Relaxed structures from a DFT study of a free-standing (101) film of 5 cation layers cut from monoclinic (P21/c) ZrO2; bare

They can include metastable forms, forms that only their symmetry keeps from distorting, and reference structures, such as a clean host or a free molecule. Many lattices were held, and may come from another functional. Learned potentials proposed many of the starting structures, and made any amorphous part.

A film (20 O and 10 Zr atoms), relaxed in r2SCAN+rVV10:
30
Lattice="5.2336 0 0 0 7.9328 0 0 0 21.7" pbc="T T F"
O 1.558 1.475 6.994
O 4.137 6.484 7.197
O 3.85 3.243 7.341
Zr 0.357 0.065 7.619
Zr 5.074 4.767 7.7
O 1.43 6.283 7.74
Zr 2.615 2.304 8.561
O 3.973 0.572 8.825
O 1.168 3.681 8.903
Zr 2.86 6.681 9.208
O 1.313 0.454 9.407
O 4.276 5.21 9.451
O 4.001 2.683 10.298
O 1.639 5.725 10.605
Zr 4.957 0.977 10.816
Zr 0.276 4.159 10.885
O 3.595 7.344 11.095
O 1.232 2.453 11.403
O 0.957 7.858 12.249
O 3.921 4.682 12.293
Zr 2.374 6.388 12.492
O 4.066 1.455 12.798
O 1.26 4.564 12.875
Zr 2.619 2.833 13.139
Zr 0.16 0.37 14.001
O 3.803 6.786 13.96
Zr 4.877 5.072 14.082
O 1.384 1.893 14.36
O 1.096 6.586 14.504
O 3.676 3.661 14.706
